Relaxed point defects in Sr4As2Cd2Se3 (P-3m1)

Each is one defect in a periodic cell, named by the atoms that it adds and removes. Nearby atoms may have rearranged, and its site needn't be the most stable one. Unless it was free, the lattice is the bulk crystal's, which may come from another functional.

One Se vacancy (As16Cd16Se23Sr32), relaxed in r2SCAN+rVV10:
87
Lattice="-8.8706 0 0 4.4353 -7.6822 0 0 0 36.3662" pbc="T T T"
Sr -2.218 -3.841 0.006
Sr 2.218 -3.841 0.006
Sr -4.435 0 0.004
Sr 0 0 0.006
As -4.435 -5.121 1.864
As 0 -5.12 1.862
As -6.654 -1.281 1.862
As -2.216 -1.281 1.862
Cd -2.215 -6.403 2.743
Cd 2.215 -6.403 2.743
Cd -4.435 -2.558 2.743
Cd 0 -2.561 2.751
Cd -4.435 -5.121 4.688
Cd 0 -5.118 4.69
Cd -6.656 -1.282 4.69
Cd -2.215 -1.282 4.69
As -2.219 -6.401 5.573
As 2.219 -6.401 5.573
As -4.435 -2.562 5.573
As 0 -2.561 5.586
Sr -4.435 -7.675 7.425
Sr -6.646 -3.845 7.425
Sr -2.224 -3.845 7.425
Sr -4.435 0 7.421
Se 0 -5.12 9.215
Se -6.654 -1.281 9.215
Se -2.217 -1.281 9.215
Sr -2.222 -6.399 10.994
Sr 2.222 -6.399 10.994
Sr -4.435 -2.566 10.994
Sr 0 -2.561 11
Se -4.435 -7.677 12.79
Se -6.649 -3.844 12.79
Se -2.222 -3.844 12.79
Se -4.435 0 12.776
Sr -4.435 -5.121 14.589
Sr 0 -5.123 14.586
Sr -6.652 -1.28 14.586
Sr -2.219 -1.28 14.586
Se -2.216 -6.403 16.38
Se 2.216 -6.403 16.38
Se -4.435 -2.559 16.38
Se 0 -2.561 16.377
Sr -2.217 -3.841 18.177
Sr 2.217 -3.841 18.177
Sr -4.435 0 18.178
Sr 0 0 18.177
Se -4.435 -5.121 19.969
Se 0 -5.121 19.97
Se -6.653 -1.281 19.97
Se -2.217 -1.281 19.97
Sr -2.218 -6.402 21.768
Sr 2.218 -6.402 21.768
Sr -4.435 -2.561 21.768
Sr 0 -2.561 21.768
Se -2.218 -3.841 23.561
Se 2.218 -3.841 23.561
Se -4.435 0 23.561
Se 0 0 23.561
Sr -4.435 -5.121 25.359
Sr 0 -5.121 25.359
Sr -6.653 -1.28 25.359
Sr -2.218 -1.28 25.359
Se -2.218 -6.402 27.15
Se 2.218 -6.402 27.15
Se -4.435 -2.561 27.15
Se 0 -2.561 27.15
Sr -2.218 -3.841 28.946
Sr 2.218 -3.841 28.946
Sr -4.435 0 28.946
Sr 0 0 28.946
As -4.435 -5.121 30.805
As 0 -5.121 30.804
As -6.653 -1.28 30.804
As -2.218 -1.28 30.804
Cd -2.218 -6.402 31.688
Cd 2.218 -6.402 31.688
Cd -4.435 -2.561 31.688
Cd 0 -2.561 31.688
Cd -4.435 -5.121 33.636
Cd 0 -5.121 33.635
Cd -6.653 -1.28 33.635
Cd -2.218 -1.28 33.635
As -2.218 -6.402 34.515
As 2.218 -6.402 34.515
As -4.435 -2.561 34.515
As 0 -2.561 34.515
